Relaxed structures from a DFT study of S on C's site at the C core of the basal 30° Shockley partial in SiC (P63mc)

They can include metastable forms and reference structures, such as a clean host or a free molecule. Learned potentials proposed many of the starting structures, and made any amorphous part.

The defect in the dipole's cell (C447SSi448, charge +1, net moment 1 μB), relaxed in r2SCAN:
896
Lattice="19.1785 -20.1684 -0.681 18.2296 20.1684 0.7312 0 0 12.3107" pbc="T T T"
Si 20.824 -2.2 0.129
C 15.395 -0.332 0.076
Si 11.83 0.29 0.064
C 17.265 -17.957 0.195
Si 20.827 -17.331 0.201
C 20.9 -5.353 0.239
Si 19.11 -4.73 0.225
C 19.057 -2.835 0.152
C 24.434 -2.8 0.183
Si 15.493 -2.223 0.183
Si 26.21 -2.137 0.196
C 15.549 -15.435 0.286
C 20.883 -15.441 0.253
Si 19.109 -14.808 0.262
C 19.139 -12.913 0.291
C 24.498 -12.922 0.317
Si 15.584 -12.289 0.324
Si 20.923 -12.288 0.293
C 15.592 -10.404 0.322
C 20.932 -10.397 0.303
Si 17.369 -9.773 0.301
Si 22.713 -9.761 0.325
C 17.362 -7.879 0.281
C 22.707 -7.86 0.317
Si 15.584 -7.262 0.295
Si 20.92 -7.244 0.282
C 15.562 -5.374 0.265
Si 13.784 -4.755 0.306
Si 24.475 -4.696 0.277
C 13.733 -2.857 0.257
C 13.805 -12.904 0.363
C 10.257 -10.391 0.425
C 26.287 -10.402 0.387
Si 12.037 -9.777 0.373
C 12.033 -7.892 0.352
Si 10.254 -7.288 0.414
Si 26.285 -7.21 0.393
C 10.25 -5.407 0.422
C 26.282 -5.299 0.359
Si 10.229 -2.329 0.432
C 10.232 -0.503 0.391
Si 28.07 -9.766 0.453
C 28.067 -7.855 0.479
Si 8.472 -4.793 0.508
Si 29.894 -4.698 0.544
C 31.672 -5.35 0.598
C 8.474 -2.915 0.563
C 29.939 -2.802 0.604
C 3.22 -2.843 0.671
Si 4.996 -2.223 0.661
Si 31.751 -2.192 0.691
C 5.077 -0.326 0.762
C 31.877 -0.297 0.839
Si 3.318 0.314 0.784
Si 8.635 0.28 0.773
Si 35.414 0.321 0.842
Si 30.14 0.344 0.911
C 3.42 2.203 0.882
C 8.823 2.143 1.022
C 30.2 2.242 1.026
Si 7.032 2.807 0.959
Si 33.735 2.845 0.963
C 7.08 4.696 1.005
Si 5.294 5.347 0.972
Si 7.108 7.865 1.045
Si 28.479 2.971 1.142
Si 10.697 5.302 1.131
Si 32.015 5.373 1.07
C 10.689 7.213 1.128
C 28.49 4.827 1.163
Si 26.71 5.42 1.24
C 26.708 7.298 1.231
Si 12.473 7.858 1.209
Si 28.488 7.903 1.171
C 12.464 9.756 1.218
Si 24.925 10.397 1.228
C 24.927 12.28 1.225
Si 12.472 12.924 1.25
C 25 2.253 1.314
C 12.497 4.685 1.259
C 23.184 4.753 1.321
Si 16.082 5.353 1.327
Si 21.407 5.373 1.341
C 16.054 7.247 1.283
C 21.385 7.265 1.309
Si 17.83 7.878 1.304
Si 23.154 7.896 1.284
C 17.818 9.766 1.293
C 23.149 9.776 1.266
Si 14.249 10.392 1.263
Si 19.596 10.399 1.293
C 14.252 12.291 1.284
C 19.602 12.293 1.302
Si 17.826 12.915 1.31
Si 23.156 12.907 1.272
C 17.85 14.805 1.343
C 23.173 14.793 1.304
Si 16.078 15.438 1.341
Si 21.406 15.431 1.341
Si 25.077 0.353 1.435
C 14.341 2.189 1.417
C 19.71 2.216 1.424
Si 12.524 2.79 1.356
Si 17.925 2.839 1.423
Si 23.227 2.865 1.369
C 17.868 4.727 1.356
C 16.129 17.334 1.403
Si 17.916 17.964 1.422
C 23.347 -0.297 1.523
Si 19.814 0.321 1.528
C 17.995 19.859 1.502
C 18.064 -0.323 1.565
Si 14.469 0.298 1.596
C 19.926 -17.959 1.725
Si 18.16 -17.328 1.742
C 16.396 -2.848 1.72
C 21.734 -2.823 1.69
Si 18.156 -2.212 1.677
Si 23.505 -2.181 1.686
C 12.693 -0.357 1.688
C 18.212 -15.439 1.795
Si 16.443 -14.806 1.825
Si 21.785 -14.811 1.802
C 21.816 -12.914 1.831
Si 18.25 -12.29 1.835
C 18.26 -10.402 1.838
Si 20.039 -9.768 1.838
C 14.698 -7.885 1.843
C 20.032 -7.872 1.823
Si 18.25 -7.254 1.813
C 18.228 -5.366 1.775
C 23.584 -5.335 1.818
Si 16.446 -4.742 1.786
Si 21.786 -4.718 1.772
C 27.207 -2.721 1.815
Si 12.838 -2.242 1.805
C 16.47 -12.913 1.854
Si 12.923 -12.278 1.912
Si 23.603 -12.29 1.854
C 12.928 -10.399 1.903
C 23.609 -10.395 1.871
Si 14.704 -9.776 1.865
Si 25.393 -9.758 1.916
C 25.388 -7.847 1.921
Si 12.92 -7.276 1.88
Si 23.599 -7.23 1.861
C 12.904 -5.391 1.861
Si 27.192 -4.654 1.904
Si 9.364 -9.778 1.972
C 9.361 -7.899 1.958
Si 7.587 -7.282 2.025
Si 28.965 -7.223 2.035
Si 11.126 -4.785 1.957
C 11.092 -2.885 1.982
C 7.593 -5.405 2.052
C 28.975 -5.318 2.052
Si 5.832 -4.754 2.113
Si 7.64 -2.257 2.147
Si 29.051 -2.159 2.145
Si 32.579 -4.722 2.161
C 5.863 -2.86 2.178
C 32.629 -2.825 2.229
Si 2.342 -2.208 2.222
Si 34.427 -2.201 2.269
C 7.745 -0.361 2.276
C 2.415 -0.313 2.3
Si 0.659 0.319 2.321
Si 5.982 0.296 2.319
Si 27.636 0.55 2.347
C 34.515 -0.306 2.368
Si 32.757 0.329 2.404
Si 4.329 2.828 2.442
C 29.273 -0.294 2.456
C 6.108 2.183 2.461
C 32.842 2.219 2.497
C 4.387 4.718 2.494
Si 9.775 2.739 2.641
Si 31.09 2.861 2.567
C 9.79 4.651 2.637
C 31.123 4.75 2.614
Si 7.996 5.316 2.569
C 8.006 7.225 2.59
C 27.62 2.369 2.705
Si 29.369 5.417 2.694
C 29.376 7.295 2.702
Si 9.791 7.853 2.658
C 9.787 9.756 2.682
Si 11.569 10.395 2.747
Si 25.853 2.918 2.824
C 25.828 4.791 2.797
Si 13.398 5.333 2.8
Si 24.055 5.397 2.844
C 13.376 7.232 2.761
C 18.722 7.256 2.849
C 24.043 7.282 2.82
Si 15.156 7.869 2.811
Si 20.495 7.885 2.845
Si 25.817 7.902 2.777
C 15.144 9.76 2.807
C 20.486 9.771 2.83
C 25.815 9.777 2.759
Si 16.925 10.395 2.83
Si 22.261 10.402 2.81
C 11.569 12.301 2.774
C 16.931 12.291 2.844
C 22.266 12.291 2.813
Si 15.151 12.916 2.832
Si 20.493 12.914 2.841
C 11.604 2.133 2.893
C 22.36 2.23 2.927
Si 15.246 2.827 2.944
Si 20.583 2.849 2.948
C 15.194 4.715 2.865
C 20.53 4.737 2.891
Si 18.75 5.363 2.887
C 15.176 14.808 2.864
C 20.515 14.802 2.874
Si 18.745 15.436 2.891
C 18.792 17.33 2.95
C 26.056 -0.247 2.989
Si 22.453 0.335 3.042
C 17.044 2.206 2.97
C 15.419 -0.337 3.12
C 20.708 -0.312 3.085
Si 17.165 0.311 3.08
C 19.057 -2.836 3.229
Si 15.505 -2.226 3.249
Si 20.822 -2.2 3.207
C 17.264 -17.956 3.271
Si 20.825 -17.33 3.278
C 20.882 -15.44 3.331
Si 19.108 -14.808 3.339
C 15.57 -5.381 3.34
C 20.9 -5.354 3.317
Si 19.111 -4.731 3.302
C 13.756 -2.874 3.323
C 24.45 -2.787 3.259
Si 26.238 -2.117 3.28
Si 11.791 0.248 3.278
C 15.55 -15.434 3.363
C 13.805 -12.905 3.44
C 19.139 -12.913 3.369
C 24.497 -12.922 3.395
Si 15.584 -12.291 3.4
Si 20.922 -12.288 3.37
C 15.594 -10.406 3.398
C 20.932 -10.398 3.38
Si 12.037 -9.781 3.449
Si 17.371 -9.774 3.378
Si 22.713 -9.762 3.402
C 12.034 -7.899 3.429
C 17.366 -7.881 3.358
C 22.707 -7.862 3.395
Si 15.588 -7.267 3.372
Si 20.921 -7.245 3.36
C 26.284 -5.299 3.435
Si 13.793 -4.767 3.377
Si 24.481 -4.689 3.354
C 10.256 -10.392 3.503
C 26.287 -10.402 3.465
Si 28.07 -9.766 3.531
Si 10.252 -7.301 3.485
Si 26.286 -7.21 3.47
C 10.245 -5.432 3.493
C 28.067 -7.855 3.556
Si 8.475 -4.797 3.59
Si 29.893 -4.699 3.627
Si 10.232 -2.328 3.602
C 31.671 -5.35 3.677
C 8.473 -2.921 3.658
C 3.211 -2.845 3.746
C 29.935 -2.803 3.695
Si 4.985 -2.221 3.734
Si 31.746 -2.187 3.776
C 5.053 -0.326 3.82
C 31.858 -0.294 3.935
Si 3.306 0.315 3.85
Si 8.579 0.261 3.882
Si 35.415 0.322 3.918
Si 30.1 0.352 4.006
C 3.416 2.204 3.958
Si 7.027 2.807 4.038
Si 33.735 2.846 4.04
Si 5.294 5.347 4.049
C 8.807 2.138 4.105
C 30.203 2.24 4.11
C 7.078 4.697 4.084
Si 32.016 5.373 4.146
Si 7.109 7.863 4.123
C 10.216 -0.514 4.159
Si 28.474 2.927 4.229
C 28.485 4.803 4.244
Si 10.701 5.301 4.204
C 10.691 7.213 4.205
Si 28.487 7.903 4.249
C 12.505 4.689 4.329
Si 26.712 5.414 4.318
C 26.709 7.294 4.309
Si 12.474 7.857 4.284
C 12.465 9.755 4.295
C 23.149 9.776 4.343
Si 14.249 10.392 4.34
Si 24.925 10.397 4.305
C 24.927 12.28 4.301
Si 12.471 12.924 4.327
Si 23.155 12.906 4.348
C 25 2.262 4.388
Si 12.544 2.798 4.418
Si 23.227 2.866 4.445
C 17.869 4.727 4.433
C 23.183 4.754 4.398
Si 16.083 5.352 4.401
Si 21.407 5.374 4.418
C 16.054 7.247 4.36
C 21.384 7.265 4.386
Si 17.83 7.878 4.381
Si 23.154 7.896 4.361
C 17.818 9.766 4.371
Si 19.596 10.399 4.371
C 14.252 12.291 4.361
C 19.602 12.292 4.379
Si 17.826 12.915 4.388
C 17.85 14.804 4.42
C 23.17 14.791 4.379
Si 16.078 15.438 4.419
Si 21.404 15.43 4.418
Si 25.116 0.37 4.496
C 14.364 2.19 4.487
C 19.712 2.216 4.502
Si 17.927 2.838 4.498
C 16.128 17.333 4.48
Si 17.915 17.964 4.498
C 18.063 -0.322 4.64
C 23.366 -0.289 4.584
Si 14.551 0.296 4.643
Si 19.813 0.321 4.606
C 17.994 19.859 4.577
C 12.857 -0.373 4.725
C 19.923 -17.958 4.803
Si 18.158 -17.328 4.82
Si 21.788 -4.717 4.849
C 16.4 -2.849 4.796
C 21.737 -2.82 4.765
Si 18.158 -2.211 4.754
Si 23.509 -2.174 4.759
C 18.211 -15.439 4.873
Si 16.442 -14.806 4.903
Si 21.783 -14.808 4.88
C 16.469 -12.913 4.932
C 21.815 -12.912 4.909
Si 18.249 -12.29 4.912
Si 23.603 -12.291 4.932
C 18.26 -10.402 4.916
C 23.609 -10.395 4.949
Si 14.709 -9.783 4.942
Si 20.039 -9.768 4.916
C 14.709 -7.899 4.921
C 20.033 -7.873 4.901
Si 18.251 -7.256 4.891
Si 23.599 -7.229 4.937
C 12.934 -5.429 4.936
C 18.23 -5.367 4.853
C 23.585 -5.335 4.892
Si 16.449 -4.744 4.861
C 27.198 -2.731 4.897
Si 12.883 -2.27 4.866
Si 12.924 -12.279 4.989
C 12.93 -10.401 4.981
Si 25.393 -9.758 4.993
C 9.36 -7.904 5.036
C 25.389 -7.847 4.998
Si 12.934 -7.297 4.955
Si 11.159 -4.853 5.01
Si 27.189 -4.657 4.982
C 11.175 -3.021 5.014
Si 9.363 -9.781 5.051
Si 7.586 -7.284 5.102
Si 28.965 -7.224 5.113
C 7.589 -5.407 5.13
C 28.973 -5.322 5.131
Si 5.824 -4.758 5.189
Si 32.581 -4.723 5.238
Si 7.598 -2.252 5.213
Si 29.022 -2.148 5.224
C 5.839 -2.869 5.254
C 32.635 -2.828 5.305
Si 2.338 -2.209 5.299
Si 34.43 -2.201 5.346
C 7.603 -0.36 5.331
C 2.41 -0.313 5.376
C 34.524 -0.306 5.444
Si 0.655 0.319 5.398
Si 5.911 0.303 5.387
C 29.161 -0.263 5.516
Si 32.77 0.331 5.473
C 6.092 2.187 5.539
Si 4.322 2.834 5.519
C 32.846 2.221 5.575
Si 31.094 2.863 5.641
C 4.383 4.722 5.572
Si 8.001 5.312 5.643
Si 9.799 2.738 5.698
C 9.798 4.65 5.711
C 31.125 4.751 5.691
C 8.008 7.222 5.667
Si 9.793 7.852 5.734
C 27.591 2.373 5.778
Si 29.37 5.419 5.763
C 13.377 7.234 5.838
C 29.377 7.296 5.777
C 9.787 9.756 5.76
C 25.814 9.775 5.836
Si 11.569 10.395 5.825
C 10.253 -0.524 5.92
Si 25.838 2.928 5.899
C 15.196 4.717 5.942
C 25.822 4.798 5.877
Si 13.402 5.337 5.873
Si 24.051 5.399 5.921
C 18.722 7.256 5.927
C 24.041 7.283 5.898
Si 15.157 7.869 5.888
Si 20.495 7.885 5.923
Si 25.816 7.9 5.853
C 15.144 9.76 5.885
C 20.485 9.771 5.908
Si 16.926 10.395 5.907
Si 22.261 10.401 5.888
C 11.569 12.3 5.851
C 16.931 12.291 5.922
C 22.266 12.29 5.89
Si 15.152 12.916 5.91
Si 20.492 12.914 5.919
C 15.177 14.807 5.942
C 25.949 -0.285 6.045
C 11.648 2.156 5.953
C 17.05 2.207 6.048
C 22.364 2.23 6.005
Si 15.255 2.829 6.016
Si 20.584 2.848 6.026
C 20.53 4.736 5.969
Si 18.75 5.362 5.965
C 20.513 14.801 5.951
Si 18.744 15.436 5.969
C 18.789 17.33 6.028
Si 22.463 0.336 6.112
Si 27.59 0.554 6.141
C 15.444 -0.337 6.202
C 20.713 -0.311 6.162
Si 11.891 0.268 6.17
Si 17.18 0.312 6.165
C 19.058 -2.834 6.308
C 24.433 -2.8 6.338
Si 15.517 -2.227 6.328
Si 20.824 -2.199 6.284
C 17.264 -17.957 6.351
Si 20.821 -17.328 6.355
C 15.549 -15.435 6.442
C 20.88 -15.439 6.408
Si 19.107 -14.807 6.417
C 19.138 -12.912 6.447
Si 20.922 -12.288 6.448
C 17.367 -7.882 6.437
Si 15.591 -7.269 6.449
Si 20.921 -7.244 6.438
C 15.576 -5.382 6.418
C 20.9 -5.354 6.395
Si 19.111 -4.73 6.38
Si 24.475 -4.696 6.432
C 13.768 -2.877 6.406
Si 26.21 -2.137 6.351
C 13.805 -12.905 6.519
C 24.5 -12.925 6.473
Si 15.584 -12.292 6.479
C 15.594 -10.408 6.478
C 20.932 -10.397 6.458
C 26.288 -10.403 6.542
Si 12.038 -9.783 6.528
Si 17.371 -9.775 6.456
Si 22.713 -9.761 6.48
C 12.036 -7.902 6.507
C 22.707 -7.861 6.473
Si 26.285 -7.21 6.548
C 26.281 -5.299 6.514
Si 13.8 -4.773 6.451
Si 10.262 -2.341 6.483
C 10.256 -10.393 6.582
Si 28.07 -9.766 6.608
C 28.067 -7.855 6.634
Si 10.251 -7.307 6.563
C 10.247 -5.44 6.561
Si 8.48 -4.792 6.655
Si 29.894 -4.698 6.7
C 8.489 -2.903 6.708
C 31.672 -5.351 6.754
C 3.206 -2.847 6.826
C 29.939 -2.802 6.76
Si 4.975 -2.223 6.809
Si 31.751 -2.192 6.847
Si 8.653 0.236 6.782
C 5.024 -0.327 6.901
Si 3.289 0.316 6.933
C 31.878 -0.297 6.994
Si 35.413 0.321 6.998
C 3.411 2.206 7.036
Si 30.141 0.344 7.066
Si 7.04 2.788 7.105
Si 33.734 2.845 7.119
Si 5.298 5.341 7.125
C 8.848 2.106 7.162
C 30.201 2.242 7.181
C 7.088 4.684 7.159
Si 32.015 5.373 7.225
Si 7.11 7.863 7.199
Si 28.479 2.971 7.297
C 28.49 4.827 7.318
Si 10.703 5.303 7.279
C 10.691 7.213 7.283
Si 28.487 7.901 7.327
C 12.509 4.7 7.407
Si 26.71 5.419 7.395
C 16.053 7.248 7.439
C 26.708 7.296 7.387
Si 12.475 7.857 7.362
Si 23.153 7.895 7.439
C 12.465 9.755 7.372
C 17.818 9.766 7.449
C 23.148 9.775 7.422
Si 14.249 10.392 7.418
Si 19.596 10.399 7.449
Si 24.925 10.394 7.382
C 14.253 12.291 7.439
C 24.926 12.277 7.378
Si 12.472 12.924 7.405
Si 23.154 12.904 7.426
C 25 2.252 7.47
Si 12.559 2.818 7.48
Si 23.226 2.865 7.526
C 17.868 4.727 7.512
C 23.183 4.753 7.477
Si 16.082 5.353 7.48
Si 21.406 5.373 7.497
C 21.384 7.265 7.464
Si 17.83 7.878 7.459
C 19.602 12.292 7.457
Si 17.826 12.915 7.466
C 17.85 14.805 7.498
C 23.167 14.789 7.458
Si 16.078 15.438 7.497
Si 21.401 15.428 7.495
Si 25.076 0.353 7.591
C 14.368 2.192 7.562
C 19.712 2.216 7.58
Si 17.927 2.839 7.577
C 16.128 17.334 7.559
Si 17.915 17.964 7.578
C 18.066 -0.321 7.725
C 23.346 -0.297 7.68
Si 14.545 0.299 7.699
Si 19.816 0.321 7.687
C 17.994 19.859 7.659
C 21.733 -2.822 7.847
Si 18.16 -2.21 7.835
Si 23.505 -2.181 7.842
C 12.8 -0.359 7.758
C 19.924 -17.958 7.882
Si 18.159 -17.328 7.898
C 18.23 -5.366 7.931
Si 16.449 -4.743 7.941
Si 21.786 -4.718 7.928
C 16.4 -2.847 7.879
Si 12.874 -2.26 7.931
C 18.211 -15.439 7.951
Si 16.442 -14.806 7.981
Si 21.783 -14.809 7.956
C 16.469 -12.913 8.01
C 21.815 -12.913 7.986
Si 18.25 -12.29 7.991
Si 23.603 -12.29 8.008
C 18.26 -10.402 7.995
C 23.609 -10.395 8.025
Si 14.708 -9.78 8.02
Si 20.039 -9.768 7.994
C 14.705 -7.892 7.998
C 20.033 -7.872 7.979
Si 12.929 -7.29 8.031
Si 18.251 -7.255 7.969
Si 23.599 -7.229 8.016
C 12.924 -5.412 8.01
C 23.583 -5.334 7.973
C 11.136 -2.945 8.038
C 27.207 -2.721 7.971
Si 12.924 -12.278 8.069
C 12.929 -10.399 8.061
Si 9.364 -9.779 8.13
Si 25.393 -9.758 8.071
C 9.362 -7.899 8.117
C 25.388 -7.847 8.076
Si 11.154 -4.829 8.056
Si 27.192 -4.654 8.059
Si 7.585 -7.286 8.176
Si 28.965 -7.223 8.19
C 7.589 -5.408 8.198
C 28.975 -5.318 8.207
Si 5.825 -4.757 8.262
Si 32.579 -4.722 8.317
C 5.854 -2.864 8.323
Si 7.62 -2.255 8.271
Si 29.051 -2.159 8.3
C 32.63 -2.825 8.385
Si 2.34 -2.209 8.379
Si 34.427 -2.201 8.425
C 7.675 -0.351 8.357
Si 5.932 0.297 8.428
C 2.413 -0.313 8.463
C 34.516 -0.306 8.525
Si 0.657 0.32 8.481
Si 27.636 0.55 8.503
C 29.273 -0.294 8.611
Si 32.758 0.329 8.56
C 6.102 2.184 8.61
Si 4.323 2.832 8.592
C 4.385 4.72 8.648
C 32.842 2.219 8.653
Si 31.09 2.861 8.722
Si 8.001 5.314 8.718
C 8.009 7.222 8.744
Si 9.793 2.735 8.767
C 9.799 4.645 8.787
C 31.123 4.75 8.77
Si 29.369 5.417 8.85
Si 9.793 7.854 8.811
C 9.787 9.756 8.837
C 27.62 2.369 8.86
C 13.377 7.236 8.917
C 29.376 7.295 8.858
Si 25.817 7.901 8.932
C 25.815 9.777 8.914
Si 11.569 10.395 8.902
C 11.569 12.301 8.929
C 11.668 2.187 9.035
Si 25.853 2.918 8.979
C 15.194 4.716 9.022
C 20.529 4.737 9.047
C 25.827 4.791 8.953
Si 13.402 5.34 8.955
Si 18.749 5.362 9.044
Si 24.055 5.397 8.999
C 18.721 7.256 9.005
C 24.043 7.282 8.976
Si 15.157 7.87 8.966
Si 20.494 7.885 9.001
C 15.144 9.761 8.963
C 20.485 9.771 8.986
Si 16.926 10.396 8.985
Si 22.261 10.401 8.966
C 16.931 12.292 9
C 22.266 12.29 8.969
Si 15.151 12.916 8.988
Si 20.492 12.914 8.997
C 15.176 14.808 9.02
C 20.514 14.801 9.03
Si 18.744 15.436 9.047
C 26.056 -0.247 9.144
C 17.045 2.207 9.128
C 22.359 2.23 9.084
Si 15.252 2.829 9.099
Si 20.582 2.849 9.106
C 18.79 17.33 9.107
C 20.705 -0.311 9.245
Si 17.164 0.312 9.244
Si 22.452 0.335 9.2
S 10.206 -0.47 9.255
C 15.41 -0.331 9.286
Si 12.105 0.378 9.286
C 17.265 -17.957 9.428
Si 20.826 -17.33 9.433
C 19.055 -2.834 9.389
C 24.45 -2.787 9.415
Si 15.504 -2.223 9.407
Si 20.821 -2.199 9.365
Si 26.238 -2.117 9.435
C 15.55 -15.434 9.519
C 20.883 -15.441 9.485
Si 19.108 -14.808 9.495
C 19.139 -12.913 9.525
Si 20.923 -12.288 9.526
C 20.932 -10.397 9.536
Si 17.37 -9.774 9.534
C 17.365 -7.88 9.514
Si 15.587 -7.265 9.527
Si 20.92 -7.244 9.516
C 15.567 -5.377 9.496
C 20.899 -5.354 9.474
Si 13.79 -4.765 9.531
Si 19.109 -4.73 9.459
Si 24.481 -4.689 9.509
C 13.746 -2.866 9.481
C 13.806 -12.904 9.597
C 24.497 -12.919 9.55
Si 15.584 -12.29 9.557
C 15.594 -10.405 9.556
C 26.288 -10.402 9.619
Si 12.037 -9.778 9.606
Si 22.713 -9.762 9.558
C 12.035 -7.892 9.585
C 22.706 -7.862 9.551
Si 10.255 -7.29 9.64
Si 26.286 -7.21 9.625
C 10.254 -5.401 9.64
C 26.283 -5.299 9.59
Si 10.248 -2.567 9.627
C 10.257 -10.39 9.66
Si 28.07 -9.766 9.686
C 28.067 -7.855 9.711
Si 8.458 -4.816 9.735
C 31.671 -5.351 9.832
Si 29.893 -4.7 9.782
C 8.463 -2.928 9.787
C 29.935 -2.804 9.85
C 3.216 -2.844 9.902
Si 4.992 -2.222 9.887
Si 31.746 -2.187 9.932
C 5.075 -0.325 9.98
Si 3.315 0.314 10.011
Si 8.406 0.362 9.981
C 31.858 -0.293 10.09
Si 35.416 0.322 10.075
C 3.419 2.204 10.113
Si 30.1 0.352 10.162
C 8.81 2.16 10.246
Si 7.009 2.831 10.185
Si 33.735 2.846 10.196
C 7.077 4.707 10.236
Si 5.289 5.352 10.202
C 30.203 2.24 10.265
Si 32.016 5.373 10.302
Si 7.109 7.864 10.277
Si 28.474 2.928 10.384
C 28.485 4.803 10.4
Si 10.699 5.305 10.361
C 10.689 7.214 10.36
Si 12.474 7.857 10.441
Si 28.487 7.904 10.405
C 25 2.262 10.544
C 12.506 4.707 10.492
Si 26.712 5.415 10.473
C 16.052 7.247 10.517
C 21.384 7.266 10.542
C 26.709 7.295 10.464
Si 17.829 7.877 10.537
Si 23.154 7.896 10.517
C 12.464 9.755 10.451
C 17.818 9.766 10.526
C 23.149 9.777 10.499
Si 14.249 10.392 10.496
Si 19.596 10.399 10.527
Si 24.925 10.397 10.46
C 14.252 12.291 10.517
C 19.602 12.292 10.536
C 24.928 12.28 10.456
Si 12.471 12.924 10.483
Si 17.826 12.915 10.544
Si 23.156 12.906 10.504
C 23.172 14.792 10.535
C 14.359 2.195 10.647
Si 12.552 2.833 10.593
Si 23.227 2.866 10.6
C 17.866 4.726 10.59
C 23.183 4.754 10.553
Si 16.08 5.352 10.561
Si 21.407 5.374 10.574
C 17.85 14.805 10.576
Si 16.078 15.438 10.575
Si 21.405 15.43 10.573
C 16.129 17.333 10.636
C 23.366 -0.289 10.74
Si 25.116 0.37 10.652
C 19.708 2.216 10.66
Si 17.922 2.838 10.658
Si 17.916 17.964 10.656
C 17.996 19.859 10.737
C 18.05 -0.321 10.806
Si 14.536 0.302 10.825
Si 19.806 0.32 10.766
C 21.738 -2.82 10.921
Si 18.151 -2.21 10.914
Si 23.51 -2.174 10.915
C 12.793 -0.348 10.885
C 19.927 -17.959 10.959
Si 18.161 -17.329 10.976
C 18.212 -15.44 11.029
Si 21.783 -14.81 11.035
Si 18.249 -7.253 11.047
C 18.225 -5.364 11.009
C 23.585 -5.335 11.048
Si 16.442 -4.74 11.021
Si 21.788 -4.716 11.004
C 16.387 -2.843 10.959
Si 12.864 -2.248 11.019
Si 16.443 -14.806 11.058
C 16.469 -12.913 11.088
C 21.815 -12.913 11.064
Si 12.924 -12.276 11.145
Si 18.25 -12.29 11.068
Si 23.602 -12.289 11.087
C 12.929 -10.397 11.138
C 18.259 -10.401 11.072
C 23.609 -10.394 11.104
Si 14.706 -9.777 11.098
Si 20.038 -9.767 11.071
Si 25.393 -9.758 11.148
C 14.703 -7.889 11.076
C 20.031 -7.871 11.057
Si 12.927 -7.283 11.113
Si 23.599 -7.229 11.092
C 12.918 -5.403 11.093
Si 27.189 -4.658 11.137
C 27.198 -2.731 11.052
Si 9.366 -9.773 11.207
C 9.366 -7.889 11.193
C 25.389 -7.847 11.154
Si 11.148 -4.821 11.182
C 11.129 -2.936 11.179
Si 7.585 -7.285 11.258
Si 28.965 -7.224 11.269
C 7.59 -5.408 11.286
C 28.973 -5.322 11.286
Si 5.827 -4.757 11.344
Si 32.581 -4.723 11.394
C 5.858 -2.862 11.404
Si 7.626 -2.262 11.371
Si 29.022 -2.148 11.379
C 32.635 -2.828 11.461
Si 2.347 -2.208 11.457
Si 34.43 -2.201 11.501
C 7.699 -0.36 11.505
C 2.427 -0.313 11.539
C 34.523 -0.306 11.6
Si 0.664 0.319 11.557
Si 5.945 0.303 11.551
Si 32.77 0.33 11.629
C 29.161 -0.263 11.672
C 6.104 2.189 11.692
C 32.846 2.22 11.73
Si 4.324 2.833 11.674
C 4.386 4.721 11.726
Si 31.094 2.863 11.796
C 31.125 4.751 11.847
Si 7.996 5.32 11.801
C 8.006 7.226 11.823
C 27.591 2.373 11.933
Si 9.786 2.749 11.87
C 9.79 4.655 11.866
Si 29.371 5.42 11.918
C 29.377 7.297 11.932
Si 9.791 7.854 11.89
C 9.787 9.756 11.915
C 25.822 4.798 12.032
Si 13.398 5.338 12.042
C 13.375 7.235 11.998
Si 15.156 7.87 12.045
Si 25.818 7.903 12.009
C 15.144 9.76 12.041
C 25.816 9.78 11.991
Si 11.569 10.395 11.98
Si 22.262 10.402 12.043
C 11.569 12.301 12.007
C 22.267 12.292 12.046
C 11.624 2.165 12.103
Si 25.838 2.929 12.054
C 15.191 4.715 12.102
C 20.53 4.736 12.124
Si 18.75 5.362 12.121
Si 24.052 5.401 12.077
C 18.722 7.256 12.082
C 24.042 7.285 12.053
Si 20.495 7.885 12.079
C 20.486 9.771 12.063
Si 16.926 10.395 12.063
C 16.931 12.291 12.077
Si 15.152 12.916 12.066
Si 20.493 12.915 12.075
C 15.177 14.807 12.098
C 20.516 14.803 12.108
Si 18.746 15.436 12.125
C 25.949 -0.285 12.2
C 17.038 2.206 12.209
C 22.363 2.23 12.16
Si 15.243 2.828 12.186
Si 20.584 2.848 12.182
C 18.794 17.331 12.184
C 20.713 -0.312 12.316
Si 17.153 0.312 12.333
Si 22.463 0.336 12.266
Si 27.591 0.554 12.296
